Relaxed crystal structures

WB2 (R-3m), relaxed in r2SCAN:
{"group": "R-3m", "cell": {"a": 3.009, "c": 20.951}, "sites": [["W", "6c", 0, 0, 0.0761], ["B", "6c", 0, 0, 0.1818], ["B", "6c", 0, 0, 0.332]]}

WH2 (P63mc), relaxed in r2SCAN:
{"group": "P6_3mc", "cell": {"a": 3.164, "c": 4.829}, "sites": [["W", "2b", "1/3", "2/3", 0.25], ["H", "2b", "1/3", "2/3", 0.6228], ["H", "2a", 0, 0, 0.3316]]}

WBe2 (P63/mmc), relaxed in r2SCAN:
{"group": "P6_3/mmc", "cell": {"a": 4.446, "c": 14.559}, "sites": [["W", "4e", 0, 0, 0.0937], ["W", "4f", "1/3", "2/3", 0.8446], ["Be", "4f", "1/3", "2/3", 0.1261], ["Be", "6g", 0.5, 0, 0], ["Be", "6h", 0.1632, 0.3264, 0.25]]}

WBe2 (I4/mmm), relaxed in r2SCAN:
{"group": "I4/mmm", "cell": {"a": 2.682, "c": 8.982}, "sites": [["W", "2a", 0, 0, 0], ["Be", "4e", 0, 0, 0.3098]]}
